Relaxed surfaces of YWB4 (Pbam)

Miller indices refer to the conventional cell with roughly a = 6.0 Å, b = 11.6 Å, c = 3.6 Å. A slab's termination, or an adsorbate's site, needn't be the most stable one. Unless it was free, the lattice is the bulk crystal's, which may come from another functional.

A (211) slab (80 B, 20 W and 20 Y atoms), relaxed in r2SCAN+rVV10:
120
Lattice="9.4054 0 0 2.7748 11.865 0 0 0 25.5489" pbc="T T F"
B 3.716 5.755 7.804
B 12.097 11.784 7.811
B 4.141 1.489 7.944
B 8.095 5.855 7.918
B 7.831 7.52 7.905
B 7.16 11.697 7.909
Y 6.973 1.143 7.971
W 5.92 6.377 8.035
Y 10.631 7.017 7.974
W 2.195 0.355 8.082
B 3.066 8.866 8.091
B 8.899 3.108 8.235
B 3.92 7.441 8.185
Y 2.308 3.396 8.426
B 9.694 1.586 8.469
B 4.697 4.529 8.498
Y 6.051 9.388 8.471
B 3.583 10.473 8.473
W 10.727 10.092 8.565
B 5.026 2.786 8.698
B 9.206 4.74 8.679
B 8.759 8.817 8.703
B 8.424 10.704 8.68
W 6.945 4.121 8.782
B 1.634 1.213 10.001
B 10.418 5.275 10.02
W 3.375 5.923 9.998
B 5.356 7.224 10.036
B 4.668 11.165 9.994
B 5.666 5.508 10.087
B 9.469 11.385 10.056
W 11.864 11.819 10.099
B 9.991 8.488 10.151
B 6.312 2.56 10.289
Y 4.295 0.676 10.382
Y 8.045 6.607 10.395
B 10.748 6.949 10.72
B 7.06 1.068 10.832
Y 9.021 2.963 10.824
W 4.398 3.726 10.8
Y 3.361 8.932 10.762
W 8.052 9.656 10.83
B 2.027 4.151 10.947
B 10.38 10.087 10.857
B 6.643 4.336 11.013
B 2.359 2.414 11.089
B 6.052 8.436 11.099
B 5.736 10.232 11.056
B 2.57 6.767 12.148
B 8.276 0.726 12.219
B 2.924 5.021 12.193
B 11.355 10.77 12.213
B 7.678 4.81 12.397
W 9.988 5.426 12.38
B 6.715 10.92 12.376
W 9.065 11.337 12.392
B 3.576 2.222 12.473
B 7.264 8.071 12.465
Y 1.555 0.241 12.585
Y 5.304 6.19 12.559
Y 6.263 2.519 12.99
Y 10.012 8.468 12.964
B 4.303 0.638 13.084
B 7.991 6.487 13.076
W 1.579 3.283 13.168
B 3.889 3.899 13.152
W 5.277 9.237 13.157
B 7.627 9.653 13.173
B 3.291 7.983 13.33
B 2.987 9.804 13.336
B 8.997 1.942 13.401
B 8.644 3.688 13.356
B 5.515 0.273 14.449
B 4.924 4.373 14.536
B 9.208 6.295 14.46
B 8.606 10.342 14.492
B 9.54 4.558 14.602
W 7.169 4.983 14.749
Y 2.546 5.746 14.725
B 4.508 7.641 14.717
B 3.962 10.487 14.692
W 6.29 10.918 14.718
B 0.819 1.76 14.829
Y 10.981 11.642 14.787
Y 3.522 2.102 15.154
Y 7.273 8.033 15.167
B 5.255 6.149 15.26
B 1.576 0.221 15.398
W 2.478 8.755 15.45
B 6.211 1.485 15.513
B 5.901 3.201 15.462
B 1.149 3.434 15.529
B 9.933 7.496 15.548
B 4.873 9.189 15.493
W 8.192 2.786 15.55
B 9.674 9.409 15.555
W 4.622 4.588 16.767
B 5.583 11.757 16.846
B 2.361 3.969 16.87
B 6.541 5.923 16.851
B 5.918 9.87 16.869
W 3.615 10.482 16.984
B 6.87 4.18 17.051
Y 9.259 5.313 17.123
B 1.874 7.123 17.08
B 10.759 10.101 17.076
Y 8.291 11.186 17.078
B 2.668 5.601 17.314
B 7.647 1.268 17.363
W 5.647 2.332 17.514
W 9.372 8.354 17.467
B 11.276 11.708 17.458
B 3.736 1.189 17.644
Y 0.936 1.691 17.575
B 3.472 2.854 17.631
B 7.426 7.22 17.605
Y 4.594 7.566 17.578
B 7.182 8.877 17.64
B 7.851 2.954 17.745
B 2.245 8.79 17.738

A (041) slab (80 B, 20 W and 20 Y atoms), relaxed in r2SCAN+rVV10:
120
Lattice="6.022 0 0 0 18.553 0 0 0 25.5205" pbc="T T F"
B 5.404 4.553 7.789
B 3.629 13.83 7.789
Y 3.784 2.386 7.941
B 0.063 8.979 7.938
B 4.399 8.968 7.926
Y 5.249 11.663 7.941
B 4.634 18.245 7.926
B 2.948 18.256 7.938
W 5.249 6.871 8.069
W 3.784 16.147 8.069
B 2.265 4.518 8.159
B 0.746 13.794 8.159
B 3.792 5.183 8.338
B 5.241 14.459 8.338
Y 2.247 7.509 8.435
Y 0.764 16.786 8.435
B 0.757 5.265 8.549
B 2.254 14.542 8.549
W 0.792 2.953 8.57
W 2.219 12.229 8.57
B 1.743 0.793 8.707
B 5.846 0.757 8.679
B 3.187 10.034 8.679
B 1.268 10.069 8.707
B 5.319 1.889 10.034
B 0.225 6.408 10.005
B 4.287 6.428 9.962
B 3.714 11.166 10.034
B 2.786 15.685 10.005
B 4.746 15.704 9.962
W 5.236 4.32 10.063
W 3.797 13.596 10.063
B 2.213 1.977 10.179
B 0.798 11.254 10.179
Y 5.275 8.99 10.375
Y 3.758 18.266 10.375
W 0.779 0.223 10.827
B 3.82 2.473 10.754
Y 2.231 4.742 10.777
W 2.232 9.5 10.827
B 5.213 11.75 10.754
Y 0.78 14.018 10.777
B 0.687 2.595 10.867
B 2.324 11.872 10.867
B 3.161 7.292 11.034
B 5.872 16.569 11.034
B 1.323 7.319 11.086
B 1.688 16.596 11.086
B 4.296 3.61 12.155
B 0.149 3.656 12.211
B 2.862 12.933 12.211
B 4.737 12.886 12.155
B 3.695 8.355 12.35
B 5.338 17.631 12.35
W 5.253 1.461 12.361
W 3.78 10.737 12.361
B 0.819 8.465 12.463
B 2.192 17.742 12.463
Y 5.252 6.198 12.569
Y 3.781 15.475 12.569
Y 2.241 1.938 12.951
Y 0.77 11.214 12.951
B 5.203 8.947 13.057
B 3.83 18.224 13.057
W 2.242 6.675 13.159
B 2.327 9.058 13.171
W 0.769 15.952 13.159
B 0.684 18.334 13.171
B 3.16 4.48 13.309
B 5.873 13.756 13.309
B 1.285 4.526 13.365
B 1.726 13.802 13.365
B 4.334 0.817 14.434
B 4.699 10.093 14.434
B 0.15 0.844 14.487
B 2.861 10.12 14.487
Y 5.242 3.394 14.743
B 3.698 5.541 14.653
W 3.79 7.913 14.694
Y 3.791 12.671 14.743
B 5.335 14.817 14.653
W 5.243 17.189 14.694
B 0.809 5.663 14.767
B 2.202 14.939 14.767
Y 0.747 8.423 15.145
Y 2.264 17.699 15.145
B 5.224 6.159 15.341
B 3.809 15.435 15.341
B 3.236 1.728 15.515
W 2.225 3.816 15.458
B 2.308 6.247 15.487
B 5.797 11.004 15.515
W 0.786 13.093 15.458
B 0.703 15.523 15.487
B 1.276 1.708 15.558
B 1.735 10.985 15.558
B 4.754 7.343 16.813
B 2.835 7.379 16.841
B 4.279 16.62 16.813
B 0.176 16.655 16.841
B 3.768 2.871 16.971
W 3.803 5.183 16.951
B 5.265 12.147 16.971
W 5.23 14.46 16.951
Y 5.258 0.627 17.086
Y 3.775 9.903 17.086
B 0.781 2.953 17.183
B 2.23 12.23 17.183
B 5.276 3.618 17.361
B 3.757 12.895 17.361
W 2.238 1.265 17.451
W 0.773 10.542 17.451
Y 0.773 5.75 17.58
B 1.623 8.444 17.594
B 5.959 8.433 17.582
Y 2.238 15.026 17.58
B 1.388 17.721 17.594
B 3.074 17.71 17.582
B 2.393 3.583 17.731
B 0.618 12.859 17.731

A (110) slab (32 B, 8 W and 8 Y atoms), relaxed in r2SCAN+rVV10:
48
Lattice="3.6124 0 0 0 13.1032 0 0 0 25.7591" pbc="T T F"
Y 0 7.373 7.651
B 1.806 5.418 7.796
B 1.806 3.75 8.152
B 1.806 9.24 8.529
Y 0 1.558 8.999
W 0 4.661 8.985
B 1.806 12.689 9.194
B 1.806 10.886 9.272
B 1.806 6.246 9.399
B 1.806 7.956 9.732
B 1.806 3.339 9.843
W 0 9.499 9.831
W 0 11.959 10.321
B 1.806 4.961 10.611
B 1.806 0.337 10.793
B 1.806 2.081 11.095
B 1.806 10.535 11.069
W 0 3.638 11.326
Y 0 6.746 11.41
B 1.806 8.801 11.387
B 1.806 12.043 11.992
B 1.806 4.825 12.341
B 1.806 3.008 12.729
Y 0 0.873 12.756
B 1.806 8.062 13.03
Y 0 10.197 13.003
B 1.806 6.245 13.418
B 1.806 12.13 13.768
Y 0 4.324 14.349
B 1.806 2.269 14.372
W 0 7.432 14.433
B 1.806 0.536 14.69
B 1.806 8.989 14.664
B 1.806 10.733 14.966
B 1.806 6.109 15.148
W 0 12.215 15.438
W 0 1.571 15.928
B 1.806 7.732 15.916
B 1.806 3.115 16.027
B 1.806 4.825 16.36
B 1.806 0.185 16.488
B 1.806 11.485 16.565
W 0 6.41 16.774
Y 0 9.512 16.76
B 1.806 1.83 17.23
B 1.806 7.321 17.607
B 1.806 5.652 17.963
Y 0 3.698 18.108

A (010) slab (16 B, 4 W and 4 Y atoms), relaxed in r2SCAN+rVV10:
24
Lattice="3.6124 0 0 0 6.022 0 0 0 25.613" pbc="T T F"
B 1.806 0.033 7.806
B 1.806 1.714 7.845
Y 0 3.737 8.153
W 0 0.773 8.821
B 1.806 5.291 9.347
B 1.806 2.201 9.578
B 1.806 3.802 10.261
B 1.806 0.675 10.485
W 0 5.237 10.858
Y 0 2.232 11.637
B 1.806 4.284 12.061
B 1.806 0.132 12.152
B 1.806 3.143 13.461
B 1.806 1.273 13.553
Y 0 5.243 13.976
W 0 2.226 14.755
B 1.806 3.686 15.128
B 1.806 0.791 15.352
B 1.806 5.212 16.035
B 1.806 2.28 16.266
W 0 3.784 16.792
Y 0 0.726 17.46
B 1.806 3.044 17.807
B 1.806 4.725 17.768

A (211) slab (128 B, 32 W and 32 Y atoms), relaxed in r2SCAN+rVV10 with the first 72 atoms held:
192
Lattice="9.4054 0 0 2.7748 11.865 0 0 0 32.3545" pbc="T T F"
Y 6.274 2.534 13.013
B 7.995 6.512 13.032
Y 9.996 8.47 12.992
B 4.304 0.648 13.104
W 5.283 9.22 13.129
W 1.581 3.279 13.173
B 3.88 3.885 13.228
B 7.609 9.645 13.183
B 8.66 3.692 13.286
B 3.293 7.969 13.322
B 2.985 9.802 13.31
B 9.006 1.947 13.362
B 5.5 0.289 14.495
B 9.537 4.566 14.532
B 9.191 6.311 14.456
B 8.582 10.321 14.508
B 4.913 4.373 14.589
W 7.211 4.979 14.644
B 3.958 10.478 14.634
B 4.489 7.61 14.714
W 6.284 10.903 14.688
B 0.797 1.746 14.785
Y 2.518 5.724 14.805
Y 10.977 11.653 14.825
Y 3.499 2.083 15.281
B 5.22 6.061 15.301
Y 7.221 8.02 15.261
B 1.529 0.197 15.372
W 8.212 2.828 15.441
W 2.508 8.77 15.398
B 1.105 3.434 15.497
B 4.835 9.194 15.452
B 6.232 1.496 15.63
B 5.886 3.241 15.554
B 9.923 7.518 15.591
B 9.615 9.351 15.578
B 6.417 5.861 16.724
B 6.762 4.115 16.8
B 5.808 9.871 16.776
B 5.5 11.703 16.764
B 2.138 3.922 16.857
W 4.436 4.528 16.913
B 10.588 10.027 16.903
B 1.714 7.16 16.982
W 3.509 10.452 16.957
B 7.428 1.295 17.054
Y 9.149 5.273 17.073
Y 8.202 11.202 17.094
Y 0.725 1.632 17.55
Y 4.446 7.569 17.529
B 2.446 5.61 17.569
B 10.934 11.611 17.641
W 5.437 2.378 17.71
W 9.139 8.319 17.666
B 2.06 8.743 17.72
B 3.111 2.79 17.823
B 7.735 2.984 17.766
B 6.841 8.9 17.847
B 3.457 1.045 17.899
B 7.148 7.068 17.859
B 3.642 5.41 18.993
B 3.033 9.42 19.045
B 2.725 11.252 19.032
B 8.768 3.471 19.126
B 3.988 3.664 19.069
W 1.661 4.077 19.182
B 7.813 9.576 19.171
W 10.14 10.001 19.225
B 4.653 0.844 19.322
Y 6.374 4.822 19.342
B 8.344 6.709 19.251
Y 5.427 10.751 19.362
B 3.731 5.775 7.832
B 12.102 11.798 7.81
B 8.11 5.857 7.903
B 7.838 7.531 7.896
B 7.172 11.706 7.916
Y 6.979 1.149 7.977
B 4.152 1.498 7.955
W 5.94 6.367 7.995
Y 10.672 7.021 7.97
W 2.209 0.363 8.084
B 3.101 8.877 8.129
B 8.911 3.115 8.224
Y 2.326 3.405 8.437
B 3.966 7.46 8.374
B 9.704 1.595 8.454
Y 6.069 9.398 8.467
B 3.596 10.49 8.462
B 4.707 4.54 8.554
W 10.746 10.096 8.559
B 5.037 2.794 8.718
B 9.223 4.746 8.675
B 8.773 8.822 8.698
B 8.431 10.709 8.686
W 6.955 4.131 8.761
B 1.643 1.219 10.003
B 10.421 5.276 10.028
W 3.359 5.907 10.03
B 5.325 7.237 9.983
B 4.675 11.177 9.993
B 5.661 5.508 10.059
B 9.475 11.389 10.059
W 11.864 11.827 10.097
B 10 8.493 10.153
B 6.313 2.567 10.285
Y 4.305 0.686 10.391
Y 8.054 6.617 10.373
B 10.753 6.957 10.726
B 7.063 1.074 10.829
Y 9.032 2.964 10.805
W 4.398 3.726 10.831
Y 3.357 8.935 10.76
W 8.058 9.663 10.831
B 10.38 10.094 10.86
B 2.032 4.145 10.971
B 6.652 4.347 10.989
B 2.372 2.412 11.103
B 6.054 8.433 11.07
B 5.738 10.236 11.051
B 8.274 0.731 12.209
B 2.922 5.011 12.23
B 2.566 6.763 12.167
B 11.354 10.772 12.21
B 7.684 4.823 12.347
W 10.004 5.433 12.372
B 6.721 10.921 12.374
W 9.063 11.341 12.407
B 3.58 2.217 12.509
B 7.258 8.067 12.453
Y 1.558 0.243 12.573
Y 5.296 6.177 12.555
Y 7.352 1.179 19.799
B 9.068 5.139 19.846
Y 1.684 7.114 19.781
W 6.36 7.88 19.948
B 8.165 11.154 19.902
W 2.645 1.923 19.982
B 4.964 2.533 20.007
B 8.702 8.3 19.98
B 9.726 2.345 20.124
B 4.374 6.626 20.145
B 4.069 8.45 20.144
B 0.677 0.594 20.188
B 10.276 4.944 21.252
B 9.685 8.985 21.303
B 9.369 10.788 21.284
B 5.996 3.01 21.365
B 1.211 3.212 21.383
W 8.25 3.631 21.523
Y 3.616 4.392 21.549
B 5.585 6.283 21.525
B 5.043 9.127 21.494
W 7.365 9.558 21.523
B 1.895 0.399 21.629
Y 2.661 10.286 21.594
Y 4.594 0.74 21.982
Y 8.343 6.67 21.963
B 6.335 4.789 22.069
B 5.423 10.729 22.201
W 9.289 1.449 22.325
B 6.987 1.848 22.296
B 2.227 2.081 22.326
W 3.558 7.394 22.258
B 5.948 7.832 22.295
B 7.323 0.119 22.372
B 1.6 6.137 22.352
B 10.748 8.045 22.361
W 5.693 3.225 23.593
B 7.611 4.562 23.637
B 3.425 2.61 23.679
B 6.992 8.513 23.668
B 6.65 10.4 23.656
B 7.941 2.816 23.801
W 4.677 9.125 23.795
Y 10.322 3.951 23.917
B 2.944 5.762 23.9
B 2.421 8.732 23.893
Y 9.354 9.824 23.887
B 11.457 11.762 23.98
B 3.737 4.241 24.131
B 2.916 10.345 24.225
W 10.439 6.993 24.271
Y 1.976 0.336 24.384
W 6.708 0.989 24.36
B 8.496 5.858 24.399
Y 5.669 6.207 24.377
B 8.251 7.515 24.439
B 4.538 1.5 24.452
B 8.917 1.581 24.522
B 3.321 7.423 24.545
B 7.585 11.691 24.459

A (041) slab (128 B, 32 W and 32 Y atoms), relaxed in r2SCAN+rVV10 with the first 72 atoms held:
192
Lattice="6.022 0 0 0 18.553 0 0 0 32.318" pbc="T T F"
Y 2.245 1.927 12.982
B 5.215 8.939 13.05
Y 0.766 11.204 12.982
B 3.818 18.216 13.05
W 2.229 6.687 13.132
W 0.782 15.963 13.132
B 2.326 9.051 13.189
B 0.685 18.328 13.189
B 1.287 4.534 13.339
B 3.155 4.483 13.276
B 1.724 13.81 13.339
B 5.878 13.76 13.276
B 4.298 0.789 14.448
B 4.735 10.065 14.448
B 0.144 0.839 14.51
B 2.867 10.116 14.51
B 3.696 5.548 14.598
B 5.337 14.824 14.598
B 0.807 5.66 14.737
W 3.793 7.912 14.654
B 2.204 14.936 14.737
W 5.24 17.189 14.654
Y 5.256 3.395 14.805
Y 3.777 12.672 14.805
Y 0.766 8.39 15.248
Y 2.245 17.667 15.248
B 5.215 6.126 15.316
B 3.818 15.403 15.316
W 2.229 3.873 15.398
W 0.782 13.15 15.398
B 3.155 1.67 15.542
B 2.326 6.238 15.454
B 5.878 10.946 15.542
B 0.685 15.514 15.454
B 1.287 1.721 15.605
B 1.724 10.997 15.605
B 4.735 7.252 16.713
B 4.298 16.528 16.713
B 2.867 7.302 16.776
B 0.144 16.579 16.776
B 3.696 2.735 16.864
W 3.793 5.099 16.92
B 5.337 12.011 16.864
W 5.24 14.375 16.92
B 0.807 2.846 17.002
B 2.204 12.123 17.002
Y 5.256 0.582 17.07
Y 3.777 9.858 17.07
Y 0.766 5.577 17.513
Y 2.245 14.854 17.513
B 5.215 3.313 17.581
B 3.818 12.589 17.581
W 2.229 1.06 17.664
B 2.326 3.424 17.72
W 0.782 10.337 17.664
B 0.685 12.701 17.72
B 5.878 8.133 17.808
B 3.155 17.41 17.808
B 1.724 8.184 17.87
B 1.287 17.46 17.87
B 4.735 4.438 18.979
B 2.867 4.489 19.042
B 4.298 13.715 18.979
B 0.144 13.766 19.042
B 5.337 9.198 19.129
B 3.696 18.474 19.129
W 3.793 2.286 19.186
W 5.24 11.562 19.186
B 0.807 0.033 19.268
Y 3.777 7.045 19.336
B 2.204 9.309 19.268
Y 5.256 16.322 19.336
B 5.4 4.55 7.787
B 3.633 13.827 7.787
Y 3.781 2.385 7.944
B 0.063 8.979 7.941
B 4.398 8.97 7.927
Y 5.252 11.661 7.944
B 4.635 18.247 7.927
B 2.948 18.256 7.941
W 5.248 6.872 8.064
W 3.785 16.149 8.064
B 2.263 4.517 8.153
B 0.748 13.793 8.153
B 3.79 5.182 8.33
B 5.243 14.459 8.33
Y 2.247 7.513 8.429
Y 0.764 16.79 8.429
B 0.754 5.263 8.538
B 2.257 14.539 8.538
W 0.79 2.951 8.573
W 2.221 12.228 8.573
B 1.743 0.795 8.714
B 5.845 0.757 8.686
B 3.188 10.033 8.686
B 1.268 10.071 8.714
B 5.316 1.889 10.042
B 0.221 6.411 9.998
B 4.284 6.429 9.954
B 3.716 11.165 10.042
B 2.79 15.687 9.998
B 4.749 15.705 9.954
W 5.234 4.317 10.061
W 3.799 13.593 10.061
B 2.212 1.976 10.188
B 0.799 11.253 10.188
Y 5.277 8.995 10.375
Y 3.756 18.272 10.375
W 0.778 0.23 10.834
B 3.818 2.473 10.759
Y 2.231 4.738 10.765
W 2.233 9.506 10.834
B 5.215 11.749 10.759
Y 0.78 14.014 10.765
B 0.683 2.593 10.876
B 2.328 11.869 10.876
B 3.157 7.295 11.026
B 5.876 16.572 11.026
B 1.319 7.326 11.074
B 1.692 16.603 11.074
B 4.295 3.609 12.151
B 0.143 3.653 12.216
B 2.868 12.929 12.216
B 4.738 12.886 12.151
B 3.693 8.362 12.341
B 5.34 17.639 12.341
W 5.247 1.46 12.374
W 3.786 10.737 12.374
B 0.818 8.465 12.471
B 2.193 17.742 12.471
Y 5.251 6.197 12.554
Y 3.782 15.474 12.554
B 5.204 0.507 19.847
Y 0.771 2.775 19.764
B 3.829 9.783 19.847
Y 2.24 12.051 19.764
W 0.775 7.512 19.944
W 2.236 16.789 19.944
B 2.329 0.61 19.977
B 0.682 9.887 19.977
B 5.879 5.32 20.102
B 3.154 14.596 20.102
B 1.727 5.363 20.167
B 1.284 14.64 20.167
B 4.703 1.646 21.244
B 4.33 10.922 21.244
B 2.865 1.677 21.292
B 0.146 10.954 21.292
B 5.339 6.379 21.442
B 3.694 15.656 21.442
W 5.244 8.743 21.484
W 3.789 18.019 21.484
Y 3.791 4.235 21.553
B 2.204 6.499 21.559
Y 5.242 13.511 21.553
B 0.807 15.776 21.559
Y 2.266 9.254 21.943
Y 0.745 18.53 21.943
B 3.81 6.996 22.13
B 5.223 16.273 22.13
B 5.801 2.562 22.32
W 0.788 4.656 22.257
B 0.705 7.083 22.276
B 3.232 11.838 22.32
W 2.223 13.932 22.257
B 2.306 16.36 22.276
B 1.738 2.544 22.364
B 1.273 11.82 22.364
B 0.177 8.216 23.632
B 4.279 8.177 23.604
B 2.834 17.492 23.632
B 4.754 17.454 23.604
W 5.232 6.021 23.745
W 3.801 15.298 23.745
B 5.268 3.71 23.78
B 3.765 12.986 23.78
Y 3.775 1.459 23.889
Y 5.258 10.736 23.889
B 2.232 3.79 23.988
B 0.779 13.067 23.988
B 3.759 4.456 24.165
B 5.274 13.732 24.165
W 0.774 2.1 24.254
W 2.237 11.377 24.254
B 1.624 0.002 24.391
Y 2.241 6.588 24.374
B 1.387 9.279 24.391
B 3.074 9.269 24.377
Y 0.77 15.864 24.374
B 5.959 18.546 24.377
B 0.622 4.422 24.531
B 2.389 13.699 24.531
